Relaxed crystal structures

Bi4Ge3O12 (I-43d), relaxed in r2SCANh:
{"group": "I-43d", "cell": {"a": 10.529}, "sites": [["Bi", "16c", 0.0873, 0.0873, 0.0873], ["Ge", "12a", 0.375, 0, 0.25], ["O", "48e", 0.0378, 0.1231, 0.6808]]}

LiBiO3 (Pccn), relaxed in r2SCANh:
{"group": "Pccn", "cell": {"a": 4.912, "b": 8.812, "c": 10.691}, "sites": [["Li", "8e", -0.001, 0.2108, 0.095], ["Bi", "8e", 0.0039, 0.5858, 0.1366], ["O", "4c", 0.25, 0.25, 0.4474], ["O", "4d", 0.25, 0.75, 0.2192], ["O", "8e", 0.1912, 0.5936, 0.9582], ["O", "8e", 0.2203, 0.0813, 0.2001]]}

BiZrO4 (P-1), relaxed in r2SCANh:
{"group": "P-1", "cell": {"a": 5.355, "b": 7.713, "c": 7.703, "alpha": 95.24, "beta": 88.69, "gamma": 94.94}, "sites": [["Bi", "2i", 0.2242, 0.3332, 0.1814], ["Bi", "2i", 0.248, 0.867, 0.1431], ["Zr", "2i", 0.2651, 0.3552, 0.6755], ["Zr", "2i", 0.3027, 0.8411, 0.6085], ["O", "2i", -0.0018, 0.0987, 0.217], ["O", "2i", 0.0602, 0.7927, 0.4021], ["O", "2i", 0.1156, 0.3081, 0.9248], ["O", "2i", 0.1028, 0.5868, 0.6902], ["O", "2i", 0.4451, 0.1007, 0.6408], ["O", "2i", 0.4177, 0.3394, 0.4262], ["O", "2i", 0.4037, 0.5789, 0.18], ["O", "2i", 0.4982, 0.837, 0.8636]]}

AlTa2O6 (Cmmm), relaxed in r2SCANh:
{"group": "Cmmm", "cell": {"a": 6.571, "b": 6.544, "c": 8.918}, "sites": [["Al", "2a", 0, 0, 0], ["Al", "2c", 0.5, 0, 0.5], ["Ta", "4k", 0, 0, 0.3479], ["Ta", "4l", 0, 0.5, 0.1692], ["O", "4g", 0.3008, 0, 0], ["O", "4j", 0, 0.2265, 0.5], ["O", "8o", 0.3046, 0, 0.3373], ["O", "8n", 0, 0.1959, 0.1587]]}

AlTa2O6 (P21/c), relaxed in r2SCANh:
{"group": "P2_1/c", "cell": {"a": 9.283, "b": 4.646, "c": 10.027, "beta": 117.41}, "sites": [["Al", "4e", 0.2531, 0.0106, 0.4949], ["Ta", "4e", 0.0677, -0.0101, 0.1484], ["Ta", "4e", 0.5948, 0.0083, 0.1739], ["O", "4e", 0.1136, 0.7663, 0], ["O", "4e", 0.5997, 0.8055, -0.0007], ["O", "4e", 0.2367, 0.2991, 0.1615], ["O", "4e", 0.0785, 0.2928, 0.8395], ["O", "4e", 0.7284, 0.3118, 0.161], ["O", "4e", 0.5665, 0.3146, 0.8373]]}
